Relaxed structures from a DFT study of the intrinsic stacking fault on (111) in a random zinc-blende In0.75Ga0.25P alloy

They can include metastable forms and reference structures, such as a clean host or a free molecule. Learned potentials proposed many of the starting structures, and made any amorphous part.

The alloy (18 Ga, 54 In and 72 P atoms), relaxed in r2SCAN:
144
Lattice="12.2838 -7.0921 0 0 14.1842 0 -2.0473 1.182 20.0765" pbc="T T T"
In 12.19 -4.716 0.45
In 6.243 -1.227 0.434
In 12.237 2.379 0.382
In 1.971 5.907 0.44
Ga 10.176 5.969 0.425
Ga 8.199 9.436 0.38
In 4.137 9.463 0.387
In 2.026 12.973 0.405
Ga 10.144 -1.176 0.466
In 4.131 2.363 0.453
In 8.199 2.352 0.51
In 6.242 5.922 0.463
P 10.109 5.956 2.835
P 8.159 9.283 2.795
P 2.088 -1.141 2.949
P 10.06 -1.101 2.874
P 4.11 9.442 2.939
P -0.02 9.506 2.924
P 6.291 -1.141 2.992
P -0.003 2.414 2.987
P 4.233 2.464 3.003
P 6.273 5.79 3.035
P 2.007 5.941 2.976
P 8.069 2.306 3.07
In 10.133 -3.534 3.726
Ga 8.182 7.054 3.696
In -0.056 14.179 3.734
In 6.196 -3.568 3.757
In 4.187 0.046 3.794
Ga 8.175 0.049 3.816
In 2.096 3.565 3.835
In 10.174 3.568 3.779
In 4.155 7.03 3.785
In -0.104 7.115 3.77
In 2.06 10.659 3.812
Ga 6.173 3.526 3.867
P 8.208 7.052 6.084
P 8.187 0.148 6.229
P 10.19 -3.524 6.281
P 0.037 -0.004 6.272
P 4.254 0.071 6.333
P 6.059 3.477 6.283
P 10.256 3.457 6.33
P 4.081 6.909 6.331
P -0.165 7.166 6.313
P 2.085 10.646 6.348
P 6.152 10.612 6.293
P 2.136 3.608 6.378
In 8.153 -2.258 7.135
Ga 6.194 1.205 7.085
Ga 10.175 1.208 7.082
Ga 4.13 4.654 7.114
In 8.174 4.696 7.087
In -0.017 4.76 7.128
In 2.023 8.222 7.109
In 6.151 8.195 7.078
In 10.219 8.247 7.094
In 4.144 -2.314 7.198
In 2.116 1.184 7.16
In 0.006 11.823 7.216
P 6.194 1.074 9.496
P 10.244 1.21 9.469
P 4.138 4.651 9.499
P 8.342 4.78 9.644
P 6.129 8.247 9.618
P 10.202 8.152 9.647
P 2.049 8.288 9.635
P 8.03 -2.286 9.68
P 2.065 1.063 9.704
P -0.044 4.698 9.665
P 4.096 -2.21 9.754
P 0.05 11.983 9.771
In 8.195 2.354 10.446
In 2.084 5.875 10.436
In -0.015 9.52 10.441
In 8.171 -4.715 10.457
Ga 2.087 -1.149 10.529
Ga 6.108 -1.117 10.48
In 10.169 -1.136 10.457
In -0.019 2.29 10.48
In 4.164 2.279 10.463
In 6.177 5.852 10.459
Ga 10.275 5.921 10.475
In 4.101 9.52 10.464
P 2.2 -1.086 12.911
P 6.146 -1.051 12.904
P 10.231 5.907 12.854
P 10.082 -1.076 13
P 4.235 2.265 13.042
P 8.1 2.297 13.021
P -0.017 2.377 13.013
P 6.129 5.695 13
P 2.061 5.891 12.981
P 0 9.49 12.983
P 4.102 9.451 12.994
P 8.144 9.459 12.986
In 6.119 -3.459 13.829
In 10.189 -3.494 13.835
Ga 4.171 -0.017 13.776
Ga 8.113 0.029 13.757
Ga 6.162 3.446 13.803
In 2.12 3.492 13.796
In 10.189 3.547 13.824
In -0.033 7.096 13.808
In 4.147 7.061 13.849
In 8.146 7.051 13.788
In 2.07 10.714 13.841
In 0.028 14.148 13.795
P 8.191 -0.028 16.134
P 4.124 -0.181 16.192
P 6.186 3.516 16.177
P 2.082 3.498 16.325
P 0.034 7.117 16.342
P 8.041 7.184 16.332
P -0.034 14.052 16.35
P 10.194 -3.548 16.372
P 10.336 3.643 16.378
P 4.219 7.182 16.391
P 6.012 10.592 16.391
P 2.054 10.784 16.407
In 2.086 1.075 17.119
In 6.143 1.132 17.067
In 10.198 1.195 17.139
In 4.158 4.737 17.113
In 8.098 -2.349 17.206
In 0.014 4.715 17.166
In 8.174 4.786 17.175
In 10.187 8.231 17.189
In 2.096 8.344 17.18
Ga 6.139 8.333 17.192
Ga 0.033 11.824 17.156
Ga 4.097 11.793 17.155
P 0.002 11.786 19.536
P 4.222 -2.434 19.573
P 6.251 1.165 19.634
P 4.137 4.728 19.648
P 6.251 8.368 19.611
P 2.094 1.138 19.673
P 10.047 1.107 19.704
P -0.028 4.688 19.7
P 8.136 4.894 19.732
P 2.056 8.232 19.717
P 10.105 8.222 19.741
P 8.047 -2.267 19.777

The alloy (18 Ga, 54 In and 72 P atoms), relaxed in r2SCAN:
144
Lattice="12.2838 -7.0921 0 0 14.1842 0 0 -2.364 20.0791" pbc="T T T"
In 8.257 -4.747 0.389
In 6.178 -1.183 0.426
In 4.043 2.344 0.43
Ga 12.251 2.422 0.412
In 1.979 5.931 0.422
In 6.208 5.899 0.416
Ga 10.252 5.9 0.429
In 4.072 9.488 0.369
In 1.97 12.991 0.418
Ga 12.2 -4.728 0.479
In 10.228 -1.16 0.504
In 8.269 2.347 0.49
P 12.185 2.411 2.827
P 10.21 5.747 2.831
P 12.109 -4.652 2.884
P 4.142 9.522 2.92
P 8.321 -4.68 2.96
P 2.053 -1.141 2.961
P 6.286 -1.084 2.98
P 4.065 2.386 2.97
P 6.17 5.88 2.962
P 2.018 5.956 2.956
P 10.114 -1.228 3.066
P 8.323 2.232 3.053
In 12.199 -7.083 3.731
Ga 10.245 3.502 3.689
In 2.006 10.637 3.744
In 6.234 -3.493 3.796
Ga 10.211 -3.495 3.796
In 4.148 0.008 3.824
In 12.218 0.029 3.79
In 6.205 3.471 3.804
In 1.95 3.557 3.773
In 4.114 7.128 3.784
In 8.242 7.085 3.764
Ga 8.218 -0.027 3.875
P 10.26 3.501 6.08
P 10.231 -3.399 6.216
P 12.248 -7.071 6.284
P 6.303 -3.478 6.332
P 8.103 -0.075 6.288
P 6.129 3.359 6.343
P 1.888 3.616 6.317
P 0.016 7.004 6.337
P 4.137 7.108 6.328
P 8.202 7.072 6.299
P 2.089 10.635 6.277
P 4.187 0.058 6.37
In 10.207 -5.802 7.132
Ga 8.242 -2.345 7.088
Ga 12.221 -2.341 7.073
Ga 6.175 1.104 7.119
In 10.216 1.149 7.091
In 2.039 1.212 7.134
In 4.072 4.686 7.104
In 8.202 4.65 7.073
In 12.267 4.7 7.094
In 4.169 -2.363 7.16
In 2.057 8.274 7.211
In 6.19 8.322 7.204
P 8.236 -2.472 9.499
P 6.182 1.108 9.504
P 0.002 4.758 9.461
P 10.384 1.238 9.646
P 12.248 4.612 9.645
P 4.098 4.746 9.632
P 8.171 4.704 9.615
P 10.078 -5.831 9.679
P 4.118 -2.485 9.702
P 2.004 1.152 9.669
P 2.095 8.436 9.767
P 6.141 8.43 9.762
In 10.238 -1.192 10.442
In 4.129 2.334 10.439
In 2.031 5.969 10.434
Ga 8.157 -4.664 10.486
In 12.215 -4.678 10.452
In 2.036 -1.261 10.475
In 6.209 -1.263 10.471
In 8.223 2.312 10.461
In 10.212 5.923 10.455
In 6.146 5.976 10.476
Ga 0.039 9.472 10.465
Ga 4.129 9.488 10.529
P 12.28 2.363 12.842
P 8.197 -4.601 12.913
P 4.239 9.551 12.911
P 12.128 -4.625 12.994
P 6.279 -1.275 13.049
P 10.142 -1.251 13.017
P 2.047 -1.184 13.006
P 8.181 2.154 13.003
P 4.106 2.342 12.985
P 2.048 5.927 12.974
P 6.142 5.903 13.009
P 10.184 5.907 12.985
In 12.248 -7.054 13.786
Ga 6.213 -3.562 13.761
Ga 10.165 -3.514 13.767
Ga 8.21 -0.092 13.806
In 4.164 -0.049 13.819
In 12.24 0 13.787
In 2.009 3.537 13.821
In 10.203 3.501 13.798
In 4.101 7.169 13.844
In 8.162 7.174 13.847
In 2.067 10.593 13.812
In 6.192 3.508 13.857
P 10.252 -3.56 16.148
P 6.156 -3.723 16.166
P 8.233 -0.018 16.182
P 12.259 -7.115 16.31
P 10.107 3.625 16.346
P 0.105 7.198 16.33
P 4.109 -0.036 16.354
P 2.07 3.555 16.358
P 6.258 3.62 16.398
P 8.054 7.038 16.416
P 4.07 7.248 16.412
P 1.989 10.502 16.374
In 8.174 -2.414 17.032
In 10.19 -5.915 17.143
In 4.117 -2.474 17.106
In 12.263 -2.307 17.144
Ga 6.12 8.26 17.132
In 2.021 1.156 17.211
In 6.2 1.178 17.152
In 10.249 1.218 17.177
In 12.228 4.71 17.231
In 4.134 4.803 17.159
Ga 8.192 4.754 17.189
Ga 2.04 8.276 17.196
P 6.172 8.269 19.533
P 8.213 -2.359 19.585
P 8.327 4.656 19.599
P 1.912 8.227 19.6
P 10.352 -5.904 19.689
P 4.073 -2.413 19.653
P 12.227 -2.194 19.712
P 6.168 1.132 19.697
P 10.334 1.268 19.738
P 4.103 4.703 19.689
P 1.878 1.112 19.759
P 12.148 4.811 19.798

The alloy (18 Ga, 54 In and 72 P atoms), relaxed in r2SCAN:
144
Lattice="12.2838 -7.0921 0 0 14.1842 0 2.0473 1.182 20.0808" pbc="T T T"
In 6.123 -1.2 0.398
In 4.02 2.364 0.441
In 6.103 5.914 0.401
In 8.202 9.437 0.371
In 4.044 9.5 0.357
Ga 2.009 13.032 0.423
Ga 12.314 -4.75 0.469
In 10.314 -1.2 0.461
In 8.215 2.356 0.459
In 12.305 2.376 0.465
Ga 1.962 5.913 0.476
In 10.289 5.927 0.46
P 1.938 13.027 2.833
P 12.271 -4.9 2.86
P 6.193 -1.144 2.942
P 6.121 5.938 2.946
P 1.876 5.989 2.883
P 8.194 9.419 2.927
P 4.072 9.515 2.904
P 10.38 -1.132 3.012
P 12.172 2.316 3.04
P 4.103 2.405 2.982
P 8.33 2.457 3.005
P 10.355 5.791 3.032
In 10.276 -3.572 3.75
In 4.049 -0.014 3.733
In 1.968 3.561 3.747
Ga 12.285 7.035 3.694
In 4.007 7.119 3.743
In 8.278 0.047 3.812
Ga 12.273 0.061 3.809
In 6.196 3.567 3.828
In 8.247 7.024 3.807
In 1.988 10.651 3.789
In 6.155 10.654 3.804
Ga 10.273 3.524 3.855
P 12.305 7.039 6.084
P 12.284 0.153 6.223
P 10.241 -3.576 6.289
P 4.135 -0.003 6.27
P 8.348 0.069 6.346
P 10.158 3.472 6.275
P 2.009 3.57 6.296
P 8.178 6.907 6.344
P 3.939 7.17 6.294
P 2.069 10.546 6.336
P 6.183 10.646 6.342
P 6.235 3.612 6.373
In 12.243 -2.257 7.126
In 2.029 1.151 7.091
Ga 10.291 1.206 7.089
Ga 8.231 4.649 7.113
In 12.267 4.688 7.095
In 4.085 4.769 7.127
In 6.119 8.225 7.11
In 10.251 8.193 7.081
Ga 1.991 8.296 7.076
In 8.239 -2.318 7.206
In 6.211 1.187 7.159
In 4.105 11.823 7.212
P 10.284 1.076 9.503
P 8.237 4.649 9.498
P 2.051 8.301 9.462
P 2.008 1.061 9.643
P 12.43 4.777 9.65
P 10.218 8.247 9.623
P 6.144 8.285 9.636
P 12.116 -2.287 9.674
P 6.159 1.059 9.701
P 4.047 4.702 9.661
P 8.19 -2.213 9.762
P 4.142 11.982 9.766
In 6.182 5.868 10.429
In 1.97 5.956 10.448
In 4.079 9.517 10.429
In 12.261 -4.715 10.458
Ga 6.18 -1.154 10.527
Ga 10.201 -1.115 10.49
In 4.078 2.291 10.465
In 8.251 2.281 10.469
In 12.288 2.35 10.453
In 10.271 5.856 10.472
In 8.192 9.519 10.478
Ga 2.082 13.013 10.466
P 2.04 13 12.842
P 6.296 -1.093 12.908
P 10.241 -1.043 12.919
P 12.24 -4.719 12.988
P 8.317 2.275 13.048
P 12.195 2.3 13.032
P 4.09 2.374 12.995
P 10.227 5.707 13.017
P 6.162 5.875 12.971
P 1.885 6.019 12.99
P 4.099 9.478 12.966
P 8.192 9.454 13.012
In 10.214 -3.453 13.841
In 4.123 -0.04 13.77
Ga 8.256 -0.006 13.776
Ga 12.21 0.035 13.782
In 6.203 3.492 13.834
Ga 10.249 3.451 13.802
In 2.018 3.598 13.802
In 4.067 7.078 13.775
In 12.253 7.06 13.804
In 2.015 10.64 13.804
In 8.227 7.06 13.858
In 6.148 10.71 13.853
P 8.192 -0.161 16.188
P 12.299 -0.021 16.169
P 10.262 3.517 16.173
P 4.051 -0.129 16.317
P 2.041 3.539 16.33
P 4.136 7.089 16.301
P 10.103 -3.585 16.405
P 6.141 3.506 16.375
P 8.274 7.178 16.401
P 12.158 7.191 16.354
P 2.175 10.74 16.353
P 6.11 10.783 16.424
Ga 8.158 -2.377 17.115
In 6.138 1.072 17.147
In 10.224 1.131 17.067
In 8.236 4.731 17.137
In 12.288 4.76 17.114
In 2.067 8.3 17.113
In 12.244 -2.381 17.177
In 2.034 1.162 17.2
In 6.141 8.34 17.206
Ga 10.211 8.314 17.16
Ga 4.106 11.867 17.199
In 4.076 4.738 17.25
P 8.191 -2.376 19.506
P 10.27 1.15 19.632
P 12.299 4.734 19.648
P 10.246 8.243 19.555
P 4.05 11.989 19.606
P 12.42 -2.44 19.734
P 6.016 1.12 19.711
P 8.172 4.686 19.676
P 2.15 8.254 19.672
P 2.157 1.267 19.755
P 3.96 4.81 19.814
P 5.969 8.212 19.752

The alloy (18 Ga, 54 In and 72 P atoms), relaxed in r2SCAN:
144
Lattice="12.2838 -7.0921 0 0 14.1842 0 0 -2.364 20.0779" pbc="T T T"
In 6.199 8.33 0.337
Ga 10.255 -5.876 0.432
In 4.043 -2.376 0.368
In 8.246 -2.37 0.429
Ga 12.232 -2.417 0.445
In 1.976 1.166 0.442
In 6.179 1.151 0.429
Ga 12.223 4.724 0.419
In 8.266 4.793 0.431
In 1.969 8.278 0.382
In 10.229 1.16 0.485
In 4.07 4.73 0.451
P 10.222 -5.725 2.848
P 12.158 -2.41 2.84
P 12.142 4.652 2.829
P 4.105 -2.4 2.917
P 1.997 8.243 2.926
P 6.174 8.305 2.887
P 8.321 -2.257 2.999
P 2.063 1.139 2.981
P 6.297 1.058 2.976
P 4.121 4.686 2.994
P 8.306 4.696 2.984
P 10.107 1.226 3.052
In 12.204 -7.109 3.724
Ga 10.233 -3.479 3.743
Ga 10.225 3.516 3.73
In 1.988 10.64 3.741
In 6.231 -3.504 3.787
In 4.159 -0.028 3.816
In 12.21 -0.036 3.787
In 6.217 3.464 3.801
In 1.969 3.551 3.774
In 4.111 7.112 3.774
In 8.239 7.127 3.758
Ga 8.221 -0.018 3.857
P 10.252 3.496 6.122
P 10.238 -3.394 6.186
P 12.244 -7.086 6.286
P 6.301 -3.47 6.33
P 8.106 -0.078 6.281
P 6.133 3.361 6.347
P 1.889 3.622 6.323
P 0.018 6.97 6.339
P 4.136 7.115 6.325
P 8.189 7.086 6.298
P 2.082 10.655 6.28
P 4.192 0.062 6.367
In 10.206 -5.798 7.116
Ga 12.219 -2.359 7.092
Ga 8.248 -2.346 7.077
Ga 6.183 1.105 7.117
In 10.223 1.132 7.096
In 2.036 1.21 7.12
In 4.075 4.692 7.103
In 8.197 4.664 7.085
In 12.26 4.698 7.124
In 4.167 -2.356 7.164
In 2.049 8.279 7.191
In 6.182 8.334 7.208
P 8.241 -2.473 9.49
P 6.187 1.106 9.499
P 0 4.747 9.475
P 4.098 4.747 9.63
P 8.168 4.71 9.627
P 10.077 -5.831 9.666
P 4.116 -2.484 9.704
P 2.007 1.151 9.66
P 10.386 1.228 9.652
P 12.247 4.608 9.67
P 2.091 8.438 9.752
P 6.138 8.43 9.762
In 4.134 2.333 10.43
In 2.03 5.974 10.426
Ga 8.157 -4.662 10.476
In 12.216 -4.691 10.457
In 2.037 -1.255 10.481
In 6.212 -1.263 10.463
In 10.238 -1.198 10.454
In 8.225 2.313 10.46
In 10.211 5.929 10.463
In 6.141 5.979 10.485
Ga 0.038 9.462 10.477
Ga 4.125 9.488 10.523
P 8.193 -4.592 12.899
P 12.279 2.357 12.856
P 4.236 9.556 12.904
P 12.128 -4.629 12.998
P 6.276 -1.266 13.04
P 2.046 -1.17 13.012
P 10.143 -1.249 13.029
P 8.18 2.16 13.002
P 4.118 2.352 12.975
P 2.05 5.94 12.966
P 6.137 5.915 13.018
P 10.187 5.918 12.994
Ga 6.209 -3.552 13.749
In 12.25 -7.052 13.82
Ga 10.162 -3.52 13.762
Ga 8.206 -0.088 13.805
In 4.167 -0.036 13.817
In 12.244 -0.009 13.812
In 2.017 3.545 13.79
In 10.2 3.508 13.797
In 8.161 7.189 13.84
In 2.069 10.602 13.8
In 6.199 3.52 13.866
In 4.096 7.181 13.856
P 10.24 -3.583 16.141
P 6.147 -3.708 16.152
P 8.221 -0.017 16.179
P 2.087 3.563 16.32
P 10.099 3.624 16.346
P 12.268 -7.123 16.351
P 4.113 -0.017 16.352
P 6.269 3.642 16.413
P 8.052 7.064 16.404
P 0.114 7.161 16.363
P 4.062 7.261 16.428
P 1.996 10.509 16.359
In 8.172 -2.415 17.018
In 4.115 -2.453 17.097
In 12.263 -2.371 17.139
In 10.251 1.206 17.146
Ga 6.115 8.282 17.122
In 10.186 -5.928 17.169
In 2.034 1.188 17.204
In 6.199 1.2 17.153
In 12.232 4.679 17.228
In 4.133 4.813 17.153
Ga 8.201 4.797 17.185
Ga 2.034 8.3 17.204
P 6.15 -5.84 19.507
P 8.216 -2.379 19.564
P 4.072 -2.34 19.637
P 8.334 4.831 19.587
P 1.884 8.341 19.597
P 10.34 -5.983 19.72
P 12.227 -2.541 19.699
P 1.919 1.23 19.747
P 6.182 1.201 19.694
P 10.331 1.194 19.689
P 4.093 4.76 19.678
P 12.149 4.652 19.789

The alloy (18 Ga, 54 In and 72 P atoms), relaxed in r2SCAN:
144
Lattice="12.2838 -7.0921 0 0 14.1842 0 2.0473 1.182 20.0781" pbc="T T T"
In 8.228 -2.39 0.372
In 6.158 1.181 0.414
In 4.075 4.736 0.445
In 8.282 4.782 0.419
In 1.951 8.279 0.398
In 6.204 8.318 0.37
Ga 10.286 8.253 0.421
In 4.035 11.798 0.36
Ga 12.264 -2.365 0.475
In 1.954 1.163 0.45
In 10.288 1.182 0.459
Ga 12.233 4.74 0.452
P 10.339 8.218 2.831
P 8.193 -2.348 2.914
P 12.265 -2.175 2.88
P 12.167 4.766 2.894
P 1.908 8.232 2.949
P 6.176 8.242 2.93
P 4.052 11.762 2.907
P 1.898 1.111 2.995
P 6.15 1.156 2.955
P 10.368 1.28 3.019
P 8.341 4.623 2.966
P 4.107 4.692 2.986
In 10.275 -3.553 3.709
Ga 12.231 7.033 3.69
In 4.051 -0.031 3.763
In 8.274 0.037 3.798
Ga 12.266 0.063 3.795
In 6.208 3.536 3.824
Ga 10.286 3.543 3.804
In 1.966 3.557 3.777
In 8.267 7.031 3.772
In 4.04 7.106 3.774
In 1.956 10.63 3.786
In 6.145 10.635 3.799
P 12.263 7.023 6.092
P 12.276 0.147 6.22
P 10.158 3.473 6.246
P 10.236 -3.572 6.262
P 4.135 0.004 6.298
P 8.349 0.07 6.339
P 2.01 3.562 6.327
P 8.176 6.915 6.321
P 3.945 7.173 6.325
P 2.052 10.535 6.338
P 6.175 10.653 6.342
P 6.241 3.611 6.373
In 12.235 -2.262 7.125
In 2.004 1.135 7.09
Ga 10.289 1.209 7.078
Ga 8.238 4.657 7.095
In 12.254 4.679 7.106
In 4.092 4.765 7.139
In 6.127 8.233 7.116
In 10.234 8.205 7.088
Ga 1.984 8.288 7.084
In 8.237 -2.317 7.196
In 6.217 1.19 7.171
In 4.09 11.82 7.21
P 10.283 1.081 9.493
P 8.239 4.655 9.483
P 2.049 8.297 9.47
P 2.003 1.057 9.647
P 6.152 8.291 9.641
P 10.214 8.257 9.627
P 12.116 -2.285 9.673
P 6.164 1.066 9.709
P 4.056 4.701 9.675
P 12.43 4.774 9.657
P 8.188 -2.209 9.754
P 4.139 11.981 9.765
In 6.19 5.875 10.432
In 4.079 9.515 10.428
In 12.26 -4.711 10.461
Ga 6.177 -1.15 10.522
Ga 10.199 -1.112 10.479
In 4.074 2.287 10.473
In 8.258 2.29 10.467
In 12.285 2.347 10.456
In 10.268 5.859 10.461
In 1.974 5.951 10.454
In 8.192 9.53 10.491
Ga 2.082 13.012 10.473
P 6.289 -1.086 12.903
P 10.236 -1.047 12.903
P 2.039 12.996 12.85
P 12.233 -4.721 12.991
P 8.322 2.28 13.046
P 12.189 2.291 13.032
P 4.087 2.371 13.006
P 10.221 5.703 13.003
P 6.17 5.891 12.975
P 1.888 6.009 12.999
P 4.096 9.478 12.965
P 8.188 9.464 13.024
In 10.214 -3.447 13.85
In 4.119 -0.042 13.79
Ga 8.257 -0.004 13.761
Ga 12.204 0.021 13.771
In 6.207 3.504 13.819
Ga 10.254 3.456 13.808
In 2.011 3.587 13.82
In 4.068 7.082 13.786
In 12.242 7.053 13.79
In 2.007 10.63 13.8
In 8.244 7.07 13.867
In 6.139 10.723 13.853
P 8.201 -0.155 16.168
P 12.283 -0.043 16.153
P 10.276 3.534 16.183
P 4.054 -0.133 16.346
P 4.148 7.104 16.315
P 12.143 7.177 16.335
P 2.165 10.713 16.349
P 10.112 -3.564 16.418
P 2.036 3.519 16.352
P 6.161 3.53 16.356
P 8.315 7.201 16.412
P 6.104 10.808 16.423
In 10.226 1.142 17.047
Ga 8.156 -2.362 17.115
In 6.16 1.095 17.104
In 8.249 4.757 17.137
In 12.309 4.764 17.138
In 2.036 8.268 17.099
In 12.252 -2.383 17.21
In 2.004 1.126 17.196
In 4.083 4.735 17.216
Ga 10.248 8.349 17.187
In 6.179 8.367 17.166
Ga 4.077 11.846 17.205
P 8.18 -2.317 19.494
P 6.106 1.205 19.645
P 10.274 1.189 19.6
P 2.007 8.102 19.646
P 10.382 8.373 19.59
P 3.922 11.883 19.605
P 8.234 4.767 19.672
P 12.403 4.758 19.68
P 14.214 8.18 19.746
P 6.135 8.319 19.695
P 12.419 -2.448 19.775
P 3.969 4.778 19.763

The alloy (18 Ga, 54 In and 72 P atoms), relaxed in r2SCAN:
144
Lattice="12.2838 -7.0921 0 0 14.1842 0 -2.0473 1.182 20.0792" pbc="T T T"
In 8.217 -2.356 0.429
In 1.983 1.169 0.427
In 10.231 1.15 0.419
Ga -0.017 4.672 0.446
In 4.103 4.709 0.444
Ga 10.228 8.249 0.418
In 1.98 8.276 0.409
In 6.216 8.31 0.379
Ga -0.036 11.821 0.385
In 4.042 11.81 0.355
In 6.182 1.199 0.464
In 8.225 4.801 0.473
P 0.009 4.692 2.835
P 10.081 8.204 2.826
P -0.032 11.772 2.778
P 4.114 -2.361 2.901
P 6.267 8.24 2.945
P 8.168 -2.166 2.99
P 10.101 1.134 2.963
P 2.06 1.155 2.964
P 6.287 1.288 3.028
P 4.249 4.61 2.987
P 8.071 4.792 3.045
P 2.058 8.236 2.96
In 10.189 -3.557 3.722
Ga 8.173 7.071 3.739
In -0.067 14.154 3.692
In 6.175 -3.537 3.785
In 4.188 0.029 3.786
Ga 8.175 0.079 3.835
In 2.086 3.547 3.795
In 10.188 3.544 3.77
In 4.167 7.027 3.775
In -0.066 7.07 3.77
In 2.037 10.653 3.767
Ga 6.181 3.536 3.856
P 8.198 7.05 6.128
P 0.029 -0.002 6.242
P 8.183 0.16 6.248
P 10.217 -3.539 6.285
P 4.256 0.073 6.332
P 10.264 3.441 6.327
P 6.06 3.474 6.281
P 4.081 6.916 6.327
P -0.152 7.153 6.32
P 6.132 10.624 6.321
P 2.074 10.662 6.317
P 2.133 3.617 6.35
In 8.164 -2.264 7.118
In 2.108 1.189 7.133
Ga 6.189 1.208 7.099
Ga 10.185 1.199 7.087
Ga 4.129 4.658 7.099
In 8.179 4.683 7.093
In -0.006 4.755 7.148
In 2.026 8.239 7.098
In 6.141 8.204 7.098
In 10.222 8.24 7.111
In 4.122 -2.304 7.209
In 0 11.83 7.205
P 6.187 1.079 9.505
P 10.245 1.207 9.472
P 4.134 4.655 9.485
P 2.051 8.299 9.627
P 6.119 8.253 9.636
P 8.031 -2.287 9.67
P 2.062 1.065 9.682
P -0.043 4.699 9.68
P 8.341 4.773 9.65
P 10.2 8.152 9.66
P 4.087 -2.205 9.762
P 0.045 11.987 9.76
In 2.089 5.884 10.427
In -0.015 9.523 10.432
In 8.167 -4.712 10.464
Ga 2.077 -1.143 10.521
Ga 6.109 -1.117 10.478
In 10.164 -1.138 10.461
In -0.013 2.287 10.482
In 4.153 2.286 10.459
In 8.195 2.347 10.454
In 6.175 5.852 10.455
Ga 10.273 5.918 10.478
In 4.094 9.529 10.485
P 2.19 -1.084 12.902
P 6.148 -1.05 12.903
P 10.235 5.901 12.857
P 10.082 -1.081 13.005
P 4.229 2.276 13.037
P 8.1 2.289 13.031
P -0.006 2.372 13.013
P 6.132 5.701 12.996
P 2.072 5.894 12.97
P 0.003 9.488 12.972
P 4.096 9.463 13.017
P 8.143 9.46 12.995
Ga 4.161 -0.01 13.749
In 10.2 -3.503 13.825
In 6.12 -3.45 13.846
Ga 8.114 0.021 13.777
In 2.118 3.504 13.808
Ga 6.162 3.454 13.796
In 10.193 3.538 13.819
In 8.152 7.048 13.792
In -0.025 7.091 13.789
In 0.025 14.146 13.805
In 4.149 7.067 13.853
In 2.052 10.724 13.854
P 4.095 -0.169 16.153
P 8.189 -0.041 16.161
P 6.181 3.528 16.168
P 2.066 3.526 16.341
P 0.048 7.115 16.319
P 8.05 7.173 16.338
P 10.215 -3.564 16.358
P 10.34 3.623 16.372
P 4.214 7.191 16.396
P 6.009 10.612 16.412
P 2.016 10.802 16.426
P -0.044 14.057 16.363
In 6.111 1.134 17.015
In 2.076 1.097 17.107
In 10.223 1.176 17.133
In 4.156 4.747 17.115
Ga 4.066 11.818 17.128
In 8.137 -2.382 17.215
In -0.006 4.737 17.195
In 8.192 4.765 17.167
In 10.187 8.231 17.212
Ga 6.145 8.336 17.167
In 2.089 8.36 17.173
Ga -0.011 11.841 17.196
P 4.096 -2.319 19.516
P 2.046 1.216 19.65
P 6.14 1.177 19.558
P 4.147 4.751 19.646
P 6.269 8.355 19.561
P -0.153 11.873 19.584
P 10.2 1.001 19.69
P -0.105 4.777 19.734
P 8.267 4.763 19.718
P 2.057 8.3 19.705
P 8.289 -2.45 19.782
P 10.109 8.2 19.768
